Relaxed structures from a DFT study of Ag on Si's site in SiC (P63mc)

They can include metastable forms and reference structures, such as a clean host or a free molecule. Learned potentials proposed many of the starting structures, and made any amorphous part.

A periodic cell (AgC200Si199, net moment 3 μB), relaxed in DD-r2SCAN (15.1% exact exchange):
400
Lattice="15.3472 0 0 -7.6736 13.291 0 0 0 20.0951" pbc="T T T"
Si 12.277 0 0
Si -1.535 2.659 -0.001
Si 10.742 2.659 -0.001
Si -3.07 5.317 -0.001
Si 0 5.316 -0.001
Si 9.208 5.316 -0.001
Si -4.604 7.975 -0.001
Si -1.535 7.975 -0.001
Si 1.534 7.975 0
Si 7.673 7.975 0
C 4.604 7.732 1.797
C 2.858 10.755 1.797
C 6.349 10.755 1.797
C 0.018 0.025 1.881
C 3.072 0.002 1.881
C 6.135 0.002 1.881
C 9.19 0.025 1.88
C 12.277 0.005 1.886
C -1.535 2.661 1.884
C 1.536 2.658 1.881
C 4.604 2.655 1.881
C 7.672 2.658 1.881
C 10.742 2.661 1.884
C -3.07 5.317 1.884
C -0.003 5.315 1.884
C 3.056 5.288 1.88
C 6.151 5.288 1.88
C 9.21 5.315 1.884
C -4.602 7.974 1.885
C -1.538 7.974 1.884
C 1.531 7.973 1.886
C 7.677 7.973 1.886
C -6.109 10.636 1.88
C -3.07 10.635 1.881
C -0.031 10.636 1.88
Si 0.004 1.783 2.513
Si 3.07 1.772 2.511
Si 6.137 1.772 2.511
Si 9.203 1.783 2.513
Si 12.277 1.777 2.513
Si -1.537 4.432 2.513
Si 1.527 4.421 2.513
Si 4.604 4.423 2.511
Si 7.68 4.421 2.513
Si 10.744 4.432 2.513
Si -3.07 7.087 2.513
Si -0.004 7.087 2.513
Si 3.049 7.059 2.517
Si 6.158 7.059 2.517
Si 9.212 7.087 2.513
Si -4.593 9.746 2.513
Si -1.547 9.746 2.513
Si 1.499 9.745 2.517
Ag 4.604 9.747 2.505
Si 7.708 9.745 2.517
Si -6.133 12.409 2.511
Si -3.07 12.406 2.511
Si -0.007 12.409 2.511
Si 3.053 12.437 2.517
Si 6.154 12.437 2.517
C 0 1.775 4.404
C 3.069 1.773 4.402
C 6.138 1.773 4.402
C 9.207 1.775 4.404
C 12.277 1.773 4.404
C -1.536 4.431 4.403
C 1.532 4.429 4.404
C 4.604 4.429 4.403
C 7.675 4.429 4.404
C 10.743 4.431 4.403
C -3.07 7.088 4.403
C -0.001 7.089 4.404
C 3.068 7.084 4.406
C 6.14 7.084 4.406
C 9.208 7.089 4.404
C -4.602 9.747 4.404
C -1.538 9.747 4.404
C 1.529 9.749 4.406
C 7.678 9.749 4.406
C -6.138 12.406 4.403
C -3.07 12.405 4.402
C -0.002 12.406 4.403
C 3.065 12.409 4.406
C 6.142 12.409 4.406
C 4.604 9.747 4.65
Si 0.003 0.004 5.026
Si 3.07 0.001 5.024
Si 6.137 0.001 5.024
Si 9.204 0.004 5.026
Si 12.277 0.001 5.026
Si -1.535 2.659 5.025
Si 1.535 2.658 5.025
Si 4.604 2.658 5.024
Si 7.673 2.658 5.025
Si 10.742 2.659 5.025
Si -3.07 5.317 5.025
Si -0.001 5.316 5.025
Si 3.068 5.312 5.026
Si 6.139 5.312 5.026
Si 9.208 5.316 5.025
Si -4.604 7.975 5.025
Si -1.536 7.975 5.025
Si 1.534 7.975 5.026
Si 7.673 7.975 5.026
Si -6.135 10.635 5.026
Si -3.07 10.634 5.025
Si -0.005 10.635 5.026
Si 4.604 7.949 5.053
Si 3.047 10.646 5.053
Si 6.161 10.646 5.053
C 0.002 0.002 6.911
C 3.069 0.001 6.908
C 6.138 0.001 6.908
C 9.205 0.002 6.911
C 12.277 0 6.91
C -1.535 2.659 6.909
C 1.534 2.658 6.909
C 4.604 2.658 6.908
C 7.673 2.658 6.909
C 10.742 2.659 6.909
C -3.07 5.317 6.908
C -0.001 5.317 6.909
C 3.069 5.314 6.911
C 6.138 5.314 6.911
C 9.208 5.317 6.909
C -4.605 7.975 6.909
C -1.535 7.975 6.909
C 1.534 7.975 6.91
C 4.604 7.96 6.937
C 7.673 7.975 6.91
C -6.137 10.635 6.911
C -3.07 10.634 6.909
C -0.003 10.635 6.911
C 3.056 10.641 6.937
C 6.152 10.641 6.937
Si 1.536 0.888 7.538
Si 4.604 0.886 7.537
Si 7.672 0.888 7.538
Si 10.742 0.887 7.538
Si 13.813 0.887 7.538
Si 0 3.545 7.537
Si 3.068 3.543 7.538
Si 6.139 3.543 7.538
Si 9.208 3.545 7.537
Si 12.277 3.545 7.537
Si -1.535 6.203 7.537
Si 1.534 6.202 7.538
Si 7.673 6.202 7.538
Si 10.743 6.203 7.537
Si -3.07 8.861 7.537
Si -0.001 8.862 7.538
Si 3.067 8.86 7.546
Si 6.14 8.86 7.546
Si 9.208 8.862 7.538
Si -4.603 11.52 7.538
Si -1.537 11.52 7.538
Si 4.604 11.521 7.546
Si 4.604 6.192 7.55
Si 1.525 11.525 7.551
Si 7.682 11.525 7.551
C 1.535 0.887 9.428
C 4.604 0.886 9.427
C 7.672 0.887 9.428
C 10.742 0.886 9.428
C 13.812 0.886 9.428
C 0 3.545 9.427
C 3.069 3.544 9.428
C 6.138 3.544 9.428
C 9.208 3.545 9.427
C 12.277 3.545 9.427
C -1.535 6.203 9.427
C 1.534 6.203 9.428
C 4.604 6.197 9.436
C 7.673 6.202 9.428
C 10.743 6.203 9.427
C -3.07 8.861 9.427
C -0.001 8.862 9.428
C 3.068 8.861 9.433
C 6.139 8.861 9.433
C 9.208 8.862 9.428
C -4.604 11.52 9.428
C -1.536 11.52 9.428
C 1.529 11.522 9.436
C 4.604 11.52 9.433
C 7.678 11.522 9.436
Si 3.069 0.001 10.048
Si 6.138 0.001 10.048
Si 12.277 0.001 10.05
Si -1.535 2.659 10.047
Si 1.534 2.659 10.048
Si 4.604 2.658 10.048
Si 7.673 2.659 10.048
Si 10.743 2.659 10.047
Si -3.07 5.317 10.047
Si -0.001 5.317 10.047
Si 9.208 5.317 10.047
Si -4.604 7.975 10.047
Si -1.535 7.975 10.047
Si 1.533 7.975 10.05
Si 7.674 7.975 10.05
Si -3.07 10.633 10.048
Si 0.001 0.003 10.051
Si 9.206 0.002 10.051
Si 3.068 5.315 10.051
Si 6.139 5.315 10.051
Si 4.604 7.973 10.051
Si -6.137 10.633 10.051
Si -0.003 10.633 10.051
Si 3.067 10.634 10.051
Si 6.14 10.634 10.051
C 0 0.002 11.933
C 3.069 0.001 11.931
C 6.138 0.001 11.931
C 9.208 0.002 11.933
C 12.277 0.001 11.933
C -1.536 2.659 11.931
C 1.534 2.659 11.931
C 4.604 2.658 11.931
C 7.673 2.659 11.931
C 10.743 2.659 11.931
C -3.07 5.317 11.931
C -0.001 5.317 11.931
C 3.068 5.316 11.933
C 6.139 5.316 11.933
C 9.208 5.317 11.931
C -4.604 7.974 11.931
C -1.536 7.974 11.931
C 1.533 7.975 11.933
C 4.604 7.974 11.933
C 7.674 7.975 11.933
C -6.138 10.633 11.933
C -3.07 10.633 11.931
C -0.002 10.633 11.933
C 3.068 10.634 11.933
C 6.139 10.634 11.933
Si -0.001 1.774 12.559
Si 3.069 1.773 12.559
Si 6.139 1.773 12.559
Si 9.208 1.774 12.559
Si 12.277 1.773 12.56
Si -1.536 4.431 12.56
Si 1.533 4.43 12.559
Si 4.604 4.43 12.559
Si 7.674 4.43 12.559
Si 10.743 4.431 12.56
Si -3.07 7.089 12.56
Si -0.001 7.088 12.56
Si 3.068 7.089 12.56
Si 6.139 7.089 12.56
Si 9.209 7.088 12.56
Si -4.604 9.746 12.559
Si -1.536 9.746 12.559
Si 1.534 9.747 12.56
Si 4.604 9.747 12.56
Si 7.674 9.747 12.56
Si -6.139 12.406 12.559
Si -3.07 12.405 12.559
Si -0.001 12.406 12.559
Si 3.069 12.406 12.56
Si 6.138 12.406 12.56
C -0.001 1.774 14.448
C 3.069 1.773 14.448
C 6.139 1.773 14.448
C 9.208 1.774 14.448
C 12.277 1.773 14.449
C -1.536 4.431 14.45
C 1.532 4.43 14.448
C 4.604 4.43 14.448
C 7.675 4.43 14.448
C 10.743 4.431 14.45
C -3.07 7.088 14.45
C -0.001 7.088 14.449
C 3.068 7.089 14.449
C 6.139 7.089 14.449
C 9.209 7.088 14.449
C -4.603 9.746 14.448
C -1.537 9.746 14.448
C 1.534 9.747 14.449
C 4.604 9.747 14.449
C 7.674 9.747 14.449
C -6.139 12.406 14.448
C -3.07 12.405 14.448
C -0.001 12.406 14.448
C 3.069 12.406 14.449
C 6.138 12.406 14.449
Si 0 0.003 15.066
Si 3.069 0.001 15.068
Si 6.138 0.001 15.068
Si 9.208 0.003 15.066
Si 12.277 0.001 15.069
Si -1.535 2.659 15.07
Si 1.534 2.659 15.069
Si 4.604 2.658 15.068
Si 7.674 2.659 15.069
Si 10.743 2.659 15.07
Si -3.07 5.317 15.071
Si -0.001 5.317 15.07
Si 3.067 5.315 15.066
Si 6.14 5.315 15.066
Si 9.208 5.317 15.07
Si -4.604 7.975 15.07
Si -1.536 7.975 15.07
Si 1.533 7.975 15.069
Si 4.604 7.975 15.068
Si 7.674 7.975 15.069
Si -6.137 10.632 15.066
Si -3.07 10.633 15.069
Si -0.003 10.632 15.066
Si 3.069 10.633 15.068
Si 6.139 10.633 15.068
C 0 0.005 16.947
C 9.207 0.005 16.947
C 3.065 5.314 16.947
C 6.142 5.314 16.947
C -6.135 10.632 16.947
C -0.005 10.632 16.947
C 3.069 0.001 16.951
C 6.138 0.001 16.951
C 12.277 0.002 16.952
C -1.535 2.659 16.954
C 1.534 2.659 16.952
C 4.604 2.658 16.951
C 7.674 2.659 16.952
C 10.743 2.659 16.954
C -3.07 5.317 16.955
C -0.001 5.317 16.955
C 9.208 5.317 16.955
C -4.604 7.975 16.955
C -1.536 7.975 16.955
C 1.533 7.974 16.952
C 4.604 7.973 16.951
C 7.674 7.974 16.952
C -3.07 10.633 16.952
C 3.067 10.634 16.951
C 6.14 10.634 16.951
Si 1.535 0.888 17.579
Si 4.604 0.886 17.58
Si 7.672 0.887 17.579
Si 10.742 0.887 17.581
Si 13.812 0.887 17.581
Si 0 3.545 17.583
Si 3.069 3.543 17.579
Si 6.139 3.543 17.579
Si 9.208 3.545 17.583
Si 12.277 3.545 17.583
Si -1.535 6.203 17.583
Si 1.534 6.202 17.581
Si 4.604 6.193 17.567
Si 7.673 6.202 17.581
Si 10.743 6.203 17.583
Si -3.07 8.861 17.583
Si -0.001 8.861 17.581
Si 3.067 8.86 17.577
Si 6.14 8.86 17.577
Si 9.208 8.861 17.581
Si -4.603 11.52 17.579
Si -1.537 11.52 17.579
Si 1.526 11.524 17.567
Si 4.604 11.521 17.577
Si 7.681 11.524 17.567
C 4.604 6.181 19.446
C 1.515 11.53 19.446
C 7.692 11.53 19.446
C 1.537 0.889 19.469
C 4.604 0.886 19.47
C 7.67 0.889 19.469
C 10.742 0.886 19.473
C 13.813 0.886 19.473
C 0 3.545 19.473
C 3.068 3.541 19.469
C 6.139 3.541 19.469
C 9.208 3.545 19.473
C 12.277 3.545 19.474
C -1.535 6.203 19.474
C 1.535 6.202 19.473
C 7.673 6.202 19.473
C 10.742 6.203 19.474
C -3.07 8.861 19.473
C -0.001 8.862 19.473
C 3.068 8.86 19.468
C 6.14 8.86 19.468
C 9.208 8.862 19.473
C -4.601 11.521 19.469
C -1.539 11.521 19.469
C 4.604 11.521 19.468
Si 0.005 0.004 20.09
Si 3.07 0.001 20.091
Si 6.137 0.001 20.091
Si 9.203 0.004 20.09
Si 1.535 2.658 20.092
Si 4.604 2.657 20.091
Si 7.672 2.658 20.092
Si 3.068 5.31 20.089
Si 6.139 5.31 20.089
Si 4.604 7.956 20.059
Si -6.133 10.636 20.089
Si -3.07 10.634 20.092
Si -0.007 10.636 20.089
Si 3.053 10.643 20.059
Si 6.155 10.643 20.059

A periodic cell (AgC200Si199, charge -1, net moment 2 μB), relaxed in DD-r2SCAN (15.1% exact exchange):
400
Lattice="15.3472 0 0 -7.6736 13.291 0 0 0 20.0951" pbc="T T T"
Si 6.139 0 -0.002
Si 9.208 0 -0.002
Si 7.673 2.66 -0.001
Si 6.139 5.317 0
Si 9.207 5.317 0
Si -4.605 7.975 0
Si 4.605 7.975 0
Si 7.673 7.975 0
Si -6.139 10.632 0
Si -3.071 10.633 -0.001
Si 0 10.633 -0.002
Si 3.07 10.632 -0.001
Si 6.139 10.632 0
C 6.139 0 1.88
C 9.208 0 1.88
C 1.537 2.657 1.875
C 4.609 2.66 1.873
C 7.673 2.659 1.881
C 10.737 2.66 1.873
C 13.81 2.657 1.875
C 0 5.32 1.875
C 3.071 5.318 1.878
C 6.139 5.317 1.883
C 9.207 5.317 1.883
C 12.275 5.318 1.878
C -4.605 7.975 1.883
C -1.539 7.978 1.873
C 1.539 7.978 1.873
C 4.605 7.975 1.883
C 7.673 7.975 1.884
C -6.139 10.632 1.883
C -3.07 10.633 1.881
C 0 10.634 1.88
C 3.07 10.633 1.881
C 6.139 10.632 1.883
C -4.604 13.286 1.873
C 4.603 13.286 1.873
C 7.673 13.289 1.878
Si 0 1.771 2.505
Si 3.078 1.767 2.495
Si 6.139 1.773 2.51
Si 9.207 1.773 2.51
Si 12.269 1.767 2.495
Si -1.537 4.432 2.505
Si 1.536 4.431 2.505
Si 4.603 4.43 2.511
Si 7.673 4.431 2.513
Si 10.743 4.43 2.511
Si -3.069 7.089 2.511
Si 0 7.099 2.495
Si 3.068 7.089 2.511
Si 6.138 7.089 2.514
Si 9.208 7.089 2.514
Si -4.604 9.747 2.513
Si -1.536 9.748 2.51
Si 1.535 9.748 2.51
Si 4.604 9.747 2.513
Si 7.673 9.747 2.514
Si -6.139 12.406 2.511
Si -3.07 12.405 2.51
Si 0 12.405 2.511
Si 3.069 12.405 2.51
Si 6.138 12.406 2.511
C 0 1.77 4.387
C 3.089 1.761 4.364
C 6.142 1.772 4.398
C 9.205 1.772 4.398
C 12.258 1.761 4.364
C -1.538 4.432 4.387
C 1.537 4.432 4.387
C 4.604 4.43 4.4
C 7.673 4.431 4.402
C 10.743 4.43 4.4
C -3.069 7.089 4.4
C 0 7.111 4.364
C 3.068 7.089 4.4
C 6.138 7.089 4.403
C 9.208 7.089 4.403
C -4.604 9.747 4.402
C 4.604 9.747 4.402
C 7.673 9.747 4.403
C -1.536 9.75 4.398
C 1.535 9.75 4.398
C -6.139 12.406 4.4
C -3.067 12.403 4.398
C 0 12.405 4.399
C 3.067 12.403 4.398
C 6.138 12.406 4.4
Si 0 0.006 5.024
Si 3.073 0.002 5.019
Si 6.139 0 5.021
Si 9.208 0 5.021
Si 12.274 0.002 5.019
Si 1.547 2.651 4.992
Si 4.604 2.654 5.019
Si 7.673 2.657 5.023
Si 10.742 2.654 5.019
Si 13.8 2.651 4.992
Si -3.065 5.314 5.024
Si 0 5.331 4.992
Si 3.064 5.314 5.024
Si 6.137 5.315 5.025
Si 9.209 5.315 5.025
Si -4.603 7.974 5.025
Si -1.532 7.977 5.019
Si 1.531 7.977 5.019
Si 4.602 7.974 5.025
Si 7.673 7.975 5.025
Si -6.139 10.635 5.025
Si -3.069 10.634 5.023
Si 0 10.633 5.021
Si 3.068 10.634 5.023
Si 6.138 10.635 5.025
C 1.731 2.545 6.8
C 13.616 2.545 6.8
C 0 5.543 6.799
C 0 -0.001 6.908
C 6.141 -0.001 6.906
C 9.205 -0.001 6.906
C 4.63 2.656 6.905
C 7.673 2.658 6.906
C 10.717 2.656 6.905
C -3.071 5.317 6.908
C 3.07 5.317 6.908
C 6.14 5.318 6.909
C 9.207 5.318 6.909
C -4.606 7.976 6.909
C -1.546 7.998 6.905
C 1.545 7.998 6.905
C 4.606 7.976 6.909
C 7.673 7.975 6.908
C -6.139 10.631 6.909
C -3.069 10.634 6.906
C 0 10.636 6.906
C 3.068 10.634 6.906
C 6.139 10.631 6.909
C -4.59 13.27 6.905
C 4.589 13.27 6.905
Si 1.545 0.875 7.538
Si 4.606 0.885 7.535
Si 7.673 0.886 7.534
Si 10.74 0.885 7.535
Si 13.802 0.875 7.538
Si 3.084 3.541 7.538
Si 6.146 3.544 7.537
Si 9.201 3.544 7.537
Si 12.263 3.541 7.538
Si -1.54 6.217 7.538
Si 1.539 6.217 7.538
Si 4.602 6.202 7.537
Si 7.673 6.203 7.537
Si 10.745 6.202 7.537
Si -3.073 8.867 7.537
Si 0 8.864 7.535
Si 3.073 8.867 7.537
Si 6.139 8.861 7.537
Si 9.207 8.861 7.537
Si -4.601 11.513 7.537
Si -1.535 11.519 7.534
Si 1.534 11.519 7.534
Si 4.6 11.513 7.537
Si 7.673 11.521 7.537
Ag 0 3.545 7.572
C 1.536 0.89 9.431
C 4.605 0.886 9.427
C 7.673 0.886 9.426
C 10.742 0.886 9.427
C 13.81 0.891 9.431
C 3.066 3.541 9.431
C 6.139 3.544 9.428
C 9.207 3.544 9.428
C 12.28 3.541 9.431
C -1.53 6.202 9.431
C 1.53 6.202 9.431
C 4.603 6.202 9.428
C 7.673 6.203 9.427
C 10.744 6.202 9.428
C -3.07 8.862 9.428
C 0 8.862 9.427
C 3.069 8.862 9.428
C 6.139 8.861 9.427
C 9.208 8.861 9.427
C -4.604 11.519 9.428
C -1.535 11.519 9.426
C 1.534 11.519 9.426
C 4.603 11.519 9.428
C 7.673 11.521 9.428
C 0 3.544 9.701
Si 0 0.01 10.046
Si 3.066 0.005 10.048
Si 6.138 0.001 10.046
Si 9.209 0.001 10.046
Si 12.281 0.005 10.048
Si 4.598 2.659 10.048
Si 7.673 2.659 10.047
Si 10.748 2.659 10.048
Si -3.061 5.312 10.046
Si 3.061 5.312 10.046
Si 6.137 5.316 10.047
Si 9.21 5.316 10.047
Si -4.603 7.973 10.047
Si -1.533 7.97 10.048
Si 1.532 7.97 10.048
Si 4.603 7.973 10.047
Si 7.673 7.975 10.047
Si -6.14 10.635 10.047
Si -3.07 10.633 10.047
Si 0 10.632 10.046
Si 3.069 10.633 10.047
Si 6.139 10.635 10.047
Si -1.521 2.666 10.09
Si 1.521 2.666 10.09
Si 0 5.301 10.089
C 0 0.002 11.935
C 3.072 -0.001 11.937
C 6.139 0 11.932
C 9.207 0 11.932
C 12.274 -0.001 11.937
C 4.607 2.656 11.937
C 7.673 2.658 11.933
C 10.74 2.656 11.937
C -3.068 5.316 11.935
C 3.068 5.316 11.935
C 6.138 5.316 11.933
C 9.208 5.316 11.933
C -4.604 7.975 11.933
C -1.535 7.978 11.937
C 1.534 7.978 11.937
C 4.603 7.975 11.933
C 7.673 7.975 11.932
C -6.139 10.634 11.933
C -3.069 10.633 11.933
C 0 10.634 11.932
C 3.069 10.633 11.933
C 6.139 10.634 11.933
C 1.559 2.644 11.98
C 13.788 2.644 11.98
C 0 5.345 11.98
Si 0 1.776 12.572
Si 3.077 1.768 12.581
Si 6.139 1.773 12.56
Si 9.207 1.773 12.56
Si 12.269 1.768 12.581
Si -1.532 4.429 12.572
Si 1.532 4.429 12.572
Si 4.601 4.429 12.56
Si 7.673 4.43 12.559
Si 10.745 4.429 12.56
Si -3.067 7.087 12.56
Si 0 7.098 12.581
Si 3.067 7.087 12.56
Si 6.138 7.088 12.559
Si 9.209 7.088 12.559
Si -4.604 9.747 12.559
Si -1.536 9.747 12.56
Si 1.535 9.747 12.56
Si 4.604 9.747 12.559
Si 7.673 9.748 12.559
Si -6.139 12.408 12.56
Si -3.07 12.404 12.56
Si 0 12.405 12.559
Si 3.069 12.404 12.56
Si 6.139 12.408 12.56
C 6.139 7.089 14.45
C 9.208 7.089 14.45
C 7.673 9.747 14.45
C 0 1.77 14.463
C 3.078 1.767 14.468
C 6.14 1.772 14.452
C 9.206 1.772 14.452
C 12.268 1.767 14.468
C -1.537 4.432 14.463
C 1.536 4.432 14.463
C 4.604 4.43 14.453
C 7.673 4.43 14.45
C 10.742 4.43 14.453
C -3.069 7.089 14.453
C 0 7.099 14.468
C 3.069 7.089 14.453
C -4.604 9.747 14.45
C -1.535 9.749 14.452
C 1.535 9.749 14.452
C 4.604 9.747 14.45
C -6.138 12.405 14.453
C -3.068 12.404 14.452
C 0 12.405 14.45
C 3.068 12.404 14.452
C 6.138 12.405 14.453
Si 0 0 15.074
Si 6.139 0 15.07
Si 9.208 0 15.07
Si 1.537 2.657 15.075
Si 4.607 2.658 15.076
Si 7.673 2.658 15.07
Si 10.74 2.658 15.076
Si 13.81 2.657 15.075
Si -3.07 5.317 15.074
Si 0 5.32 15.075
Si 3.069 5.317 15.074
Si 6.138 5.316 15.07
Si 9.208 5.316 15.07
Si -4.604 7.975 15.07
Si -1.536 7.978 15.076
Si 1.535 7.978 15.076
Si 4.603 7.975 15.07
Si 7.673 7.975 15.07
Si -6.139 10.633 15.07
Si -3.069 10.633 15.07
Si 0 10.634 15.07
Si 3.069 10.633 15.07
Si 6.138 10.633 15.07
Si -4.602 13.289 15.076
Si 4.601 13.289 15.076
C 6.139 0 16.955
C 9.208 0 16.955
C 1.536 2.658 16.959
C 4.607 2.659 16.959
C 7.673 2.659 16.954
C 10.74 2.659 16.959
C 13.811 2.658 16.959
C -3.072 5.318 16.957
C 0 5.318 16.959
C 3.071 5.318 16.957
C 6.139 5.318 16.954
C 9.207 5.318 16.954
C -4.606 7.975 16.954
C -1.537 7.977 16.959
C 1.537 7.977 16.959
C 4.605 7.975 16.954
C 7.673 7.975 16.954
C -6.14 10.632 16.954
C -3.07 10.633 16.954
C 0 10.633 16.955
C 3.069 10.633 16.954
C 6.139 10.632 16.954
C -7.674 13.289 16.957
C -4.604 13.288 16.959
C 4.603 13.288 16.959
Si 1.534 0.885 17.584
Si 4.604 0.886 17.583
Si 7.673 0.887 17.583
Si 10.742 0.886 17.583
Si 13.812 0.885 17.584
Si 0 3.545 17.584
Si 3.07 3.545 17.584
Si 6.14 3.546 17.583
Si 9.206 3.546 17.583
Si 12.277 3.545 17.584
Si -1.536 6.203 17.584
Si 1.535 6.203 17.584
Si 4.605 6.203 17.584
Si 7.673 6.203 17.583
Si 10.742 6.203 17.584
Si -3.072 8.862 17.583
Si 0 8.861 17.583
Si 3.071 8.862 17.583
Si 6.139 8.861 17.583
Si 9.208 8.861 17.583
Si -4.605 11.517 17.583
Si -1.535 11.519 17.583
Si 1.535 11.519 17.583
Si 4.604 11.517 17.583
Si 7.673 11.518 17.584
C 1.534 0.885 19.472
C 4.604 0.886 19.472
C 7.673 0.887 19.472
C 10.742 0.886 19.472
C 13.812 0.885 19.472
C 0 3.545 19.471
C 3.07 3.545 19.472
C 6.141 3.546 19.471
C 9.206 3.546 19.471
C 12.276 3.545 19.472
C -1.536 6.203 19.472
C 1.536 6.203 19.472
C 4.606 6.204 19.473
C 7.673 6.204 19.473
C 10.741 6.204 19.473
C -3.073 8.862 19.471
C 0 8.862 19.472
C 3.072 8.862 19.471
C 6.139 8.86 19.473
C 9.207 8.86 19.473
C -4.605 11.516 19.471
C -1.535 11.519 19.472
C 1.535 11.519 19.472
C 4.604 11.516 19.471
C 7.673 11.517 19.473
Si 0 -0.001 20.093
Si -1.535 2.658 20.091
Si 1.535 2.658 20.091
Si 4.606 2.66 20.09
Si 10.74 2.66 20.09
Si -3.071 5.317 20.093
Si 0 5.317 20.091
Si 3.07 5.317 20.093
Si -1.538 7.976 20.09
Si 1.537 7.976 20.09
Si -4.605 13.288 20.09
Si 4.604 13.288 20.09
